Relaxed structures: NiSn4

The amount of Al in NiSn4 was varied, by putting it in place of one Sn atom in cells of 40, 20 and 10 atoms. In each cell the atoms and the lattice relaxed.

NiSn4 (P4/nbm), relaxed in PBEsol (our DFT code):
{"group": "P4/nbm", "origin": 2, "cell": {"a": 6.256, "c": 5.684}, "sites": [["Ni", "2a", 0.25, 0.25, 0], ["Sn", "8m", 0.0693, 0.5693, 0.2511]]}

NiSn4 (P4/nbm), relaxed in OFR2 (VASP):
{"group": "P4/nbm", "origin": 2, "cell": {"a": 6.172, "c": 5.924}, "sites": [["Ni", "2a", 0.25, 0.25, 0], ["Sn", "8m", 0.0503, 0.5503, 0.257]]}

NiSn4 (P4/nbm), relaxed in HSE06 (our DFT code):
{"group": "P4/nbm", "origin": 2, "cell": {"a": 6.224, "c": 5.866}, "sites": [["Ni", "2a", 0.25, 0.25, 0], ["Sn", "8m", 0.0582, 0.5582, 0.2554]]}

NiSn4 (P4/nbm), relaxed in HISS (our DFT code):
{"group": "P4/nbm", "origin": 2, "cell": {"a": 6.174, "c": 5.916}, "sites": [["Ni", "2a", 0.25, 0.25, 0], ["Sn", "8m", 0.049, 0.549, 0.2574]]}

Al substituting for Sn in NiSn4 (P4/nbm), 3.12% Al, relaxed in PBEsol (our DFT code):
40
Lattice="-6.247 -6.2429 -5.6458 6.2429 6.247 -5.6458 6.236 -6.236 5.6505" pbc="T T T"
Sn -1.117 -4.234 -7.063
Sn 1.111 -2.005 -7.063
Sn 1.992 1.113 -7.057
Sn 4.233 -1.118 -7.05
Ni 3.125 3.128 -5.658
Ni -0.006 -6.229 -5.636
Ni -3.084 -3.097 -5.615
Ni 3.107 -3.117 -5.636
Ni -0.025 -0.039 -5.615
Ni 6.246 0.001 -5.631
Al -1.167 -1.955 -4.356
Sn 5.102 4.265 -4.258
Sn -4.245 -7.351 -4.219
Sn 1.992 -7.341 -4.225
Sn 4.219 -5.114 -4.225
Sn -1.978 -5.035 -4.206
Sn 1.056 -4.179 -4.217
Sn 7.349 -4.231 -4.221
Sn 5.102 -1.989 -4.215
Sn 1.913 -1.145 -4.206
Sn 4.229 1.123 -4.219
Sn 7.365 2.002 -4.215
Sn 10.536 -1.169 -1.556
Sn -1.135 -10.496 -1.413
Sn 1.119 -8.241 -1.407
Sn 4.245 -7.368 -1.391
Sn 1.999 -5.122 -1.428
Sn -1.112 -4.243 -1.407
Sn 5.119 -4.241 -1.407
Sn 1.12 -2.011 -1.407
Sn 7.373 -1.987 -1.413
Sn 4.242 -1.113 -1.404
Sn 2.011 1.128 -1.411
Sn 8.254 1.114 -1.392
Ni 3.123 -3.126 0.014
Ni -0.004 -0.004 -0.012
Sn 2.038 -7.368 1.43
Sn 4.245 -5.161 1.43
Sn 7.355 -4.229 1.425
Sn 5.114 -1.982 1.431

Al substituting for Sn in NiSn4 (P4/nbm), 3.12% Al, relaxed in HSE06 (our DFT code):
40
Lattice="-6.2648 -6.2633 -5.705 6.2633 6.2648 -5.705 6.2576 -6.2576 5.7067" pbc="T T T"
Sn -1.142 -4.268 -7.142
Sn 1.136 -1.99 -7.142
Sn 4.268 -1.147 -7.129
Sn 1.98 1.136 -7.134
Ni 0 -6.25 -5.699
Ni -3.086 -3.101 -5.671
Ni 3.118 -3.132 -5.699
Ni -0.031 -0.046 -5.671
Ni 6.268 -0.003 -5.694
Ni 3.136 3.136 -5.719
Al -1.205 -1.927 -4.39
Sn -4.283 -7.4 -4.263
Sn 1.98 -7.397 -4.266
Sn 4.265 -5.112 -4.266
Sn 7.407 -4.268 -4.267
Sn 1.107 -4.239 -4.254
Sn 5.094 -1.975 -4.26
Sn 4.268 1.151 -4.263
Sn 7.411 1.985 -4.26
Sn 5.092 4.304 -4.301
Sn -1.94 -5.012 -4.249
Sn 1.88 -1.192 -4.249
Sn 10.598 -1.202 -1.579
Sn -1.163 -10.557 -1.433
Sn 1.145 -8.251 -1.425
Sn 4.283 -7.415 -1.408
Sn 1.989 -5.121 -1.441
Sn -1.132 -4.278 -1.422
Sn 5.119 -4.277 -1.425
Sn 1.146 -2 -1.422
Sn 7.425 -1.969 -1.433
Sn 4.279 -1.137 -1.424
Sn 8.252 1.144 -1.415
Sn 1.996 1.151 -1.429
Ni 3.136 -3.137 0.011
Ni -0.003 -0.005 -0.014
Sn 2.027 -7.407 1.443
Sn 4.275 -5.159 1.443
Sn 7.401 -4.275 1.438
Sn 5.108 -1.963 1.445

Al substituting for Sn in NiSn4 (P4/nbm), 3.12% Al, relaxed in HISS (our DFT code):
40
Lattice="-6.221 -6.2217 -5.7094 6.2217 6.221 -5.7094 6.2185 -6.2185 5.7088" pbc="T T T"
Sn -1.141 -4.247 -7.151
Sn 1.136 -1.97 -7.151
Sn 4.251 -1.152 -7.14
Sn 1.961 1.135 -7.144
Ni 0.004 -6.211 -5.71
Ni -3.063 -3.08 -5.679
Ni 3.1 -3.115 -5.71
Ni -0.031 -0.048 -5.679
Ni 3.118 3.112 -5.726
Al -1.23 -1.881 -4.387
Sn -4.286 -7.384 -4.261
Sn 1.94 -7.386 -4.266
Sn 4.275 -5.051 -4.266
Sn 1.15 -4.261 -4.251
Sn 7.394 -4.271 -4.27
Sn 5.032 -1.934 -4.261
Sn 4.273 1.175 -4.261
Sn 7.389 1.943 -4.258
Sn 5.024 4.308 -4.298
Sn -1.883 -4.939 -4.25
Sn 1.828 -1.228 -4.25
Sn 10.541 -1.209 -1.583
Sn -1.162 -10.502 -1.441
Sn 1.147 -8.192 -1.429
Sn 4.264 -7.375 -1.414
Sn 1.971 -5.081 -1.438
Sn -1.131 -4.259 -1.426
Sn 5.081 -4.258 -1.429
Sn 1.149 -1.979 -1.426
Sn 7.391 -1.948 -1.441
Sn 4.262 -1.14 -1.43
Sn 8.186 1.146 -1.426
Sn 1.975 1.15 -1.435
Ni 0.007 -6.226 0.008
Ni 3.116 -3.118 0.008
Ni -0.002 -0.007 -0.017
Sn 1.996 -7.379 1.445
Sn 4.268 -5.107 1.445
Sn 7.381 -4.283 1.44
Sn 5.044 -1.921 1.448

Al substituting for Sn in NiSn4 (P4/nbm), 6.25% Al, relaxed in PBEsol (our DFT code):
20
Lattice="6.1938 0.0168 5.6867 0.0163 6.1943 5.687 -0.0168 -6.1938 5.6867" pbc="T T T"
Sn 1.122 -1.989 4.276
Sn 1.986 1.119 4.269
Ni 3.132 -3.071 5.722
Ni 6.177 -0.027 5.722
Al 5.014 -1.909 7.008
Sn 1.115 -4.22 7.135
Sn 2.005 -1.112 7.127
Sn 4.217 1.1 7.127
Sn 1.098 2.008 7.142
Sn 1.888 5.029 7.154
Sn 4.274 -1.168 9.802
Sn 1.134 -1.97 9.929
Sn 5.075 1.971 9.929
Sn 5.077 -4.211 9.963
Sn 1.99 1.115 9.951
Sn 4.249 5.067 9.974
Ni 3.09 -3.085 11.371
Ni 6.19 0.015 11.371
Sn 5.006 -1.901 12.789
Sn 4.27 1.234 12.841

Al substituting for Sn in NiSn4 (P4/nbm), 6.25% Al, relaxed in HSE06 (our DFT code):
20
Lattice="6.2057 -0.0009 5.7788 -0.0013 6.2061 5.7789 0.0009 -6.2057 5.7788" pbc="T T T"
Sn 1.991 1.111 4.326
Sn 1.13 -1.996 4.354
Al 4.924 -1.821 7.129
Sn 1.226 -4.328 7.264
Sn 1.939 -1.2 7.253
Sn 4.302 1.164 7.253
Sn 1.214 1.889 7.27
Sn 1.753 4.92 7.281
Sn 4.287 -1.185 9.949
Sn 5.099 -4.233 10.133
Sn 1.147 -1.975 10.08
Sn 1.992 1.11 10.119
Sn 5.077 1.955 10.08
Sn 4.244 5.064 10.124
Ni 3.104 -3.099 11.54
Ni 6.202 -0.002 11.54
Ni 3.154 3.126 11.583
Ni 6.181 6.153 11.583
Sn 4.905 -1.803 13.003
Sn 4.388 1.349 13.06

Al substituting for Sn in NiSn4 (P4/nbm), 6.25% Al, relaxed in HISS (our DFT code) (doubtful: this method may have relaxed the cell to another structure than the given one):
20
Lattice="6.1442 -0.0152 5.8671 -0.0092 6.1382 5.8603 0.0152 -6.1442 5.8671" pbc="T T T"
Sn 1.1 -1.998 4.411
Sn 1.991 1.074 4.391
Al 4.619 -1.554 7.247
Sn 1.519 -4.584 7.388
Sn 1.637 -1.49 7.384
Sn 4.555 1.427 7.384
Sn 1.509 1.555 7.393
Sn 1.456 4.59 7.39
Sn 4.202 -1.137 10.077
Sn 1.115 -1.989 10.241
Sn 5.054 1.95 10.241
Sn 5.078 -4.179 10.278
Sn 1.998 1.066 10.273
Sn 4.163 5.031 10.255
Ni 3.09 -3.067 11.7
Ni 6.131 -0.025 11.7
Ni 3.121 3.1 11.73
Ni 6.093 6.073 11.73
Sn 4.589 -1.525 13.203
Sn 4.619 1.594 13.257

Al substituting for Sn in NiSn4 (P4/nbm), 12.5% Al, relaxed in PBEsol (our DFT code):
10
Lattice="0.0133 -0.0133 5.6282 6.1667 0.005 0.015 0.005 6.1667 -0.015" pbc="T T T"
Ni 3.137 3.113 0.038
Ni 6.144 6.12 0.038
Al 4.963 4.294 1.298
Sn 1.071 2.014 1.449
Sn 1.941 5.046 1.442
Sn 4.206 1.15 1.457
Sn 4.288 4.97 4.113
Sn 2.007 1.078 4.234
Sn 5.086 1.938 4.23
Sn 1.153 4.166 4.215

Al substituting for Sn in NiSn4 (P4/nbm), 12.5% Al, relaxed in HSE06 (our DFT code) (doubtful: this method may have relaxed the cell to another structure than the given one):
10
Lattice="0.0194 -0.0194 5.8058 6.1576 -0.0195 0.0221 -0.0195 6.1576 -0.0221" pbc="T T T"
Ni 3.134 3.127 0.015
Ni 6.08 6.073 0.015
Al 4.647 4.56 1.344
Sn 4.473 1.415 1.525
Sn 1.386 1.683 1.525
Sn 1.635 4.753 1.503
Sn 4.228 4.98 4.203
Sn 1.119 4.126 4.349
Sn 2.035 1.034 4.373
Sn 5.1 1.931 4.371

Al substituting for Sn in NiSn4 (P4/nbm), 12.5% Al, relaxed in HISS (our DFT code) (doubtful: this method may have relaxed the cell to another structure than the given one):
10
Lattice="0.0128 -0.0128 5.8405 6.0971 -0.0281 0.015 -0.0281 6.0971 -0.015" pbc="T T T"
Ni 3.095 3.101 0.012
Ni 6.002 6.008 0.012
Al 4.491 4.612 1.361
Sn 1.515 1.519 1.535
Sn 4.57 1.522 1.532
Sn 1.484 4.562 1.517
Sn 4.155 4.948 4.224
Sn 1.992 1.043 4.399
Sn 5.029 1.909 4.393
Sn 1.097 4.103 4.378
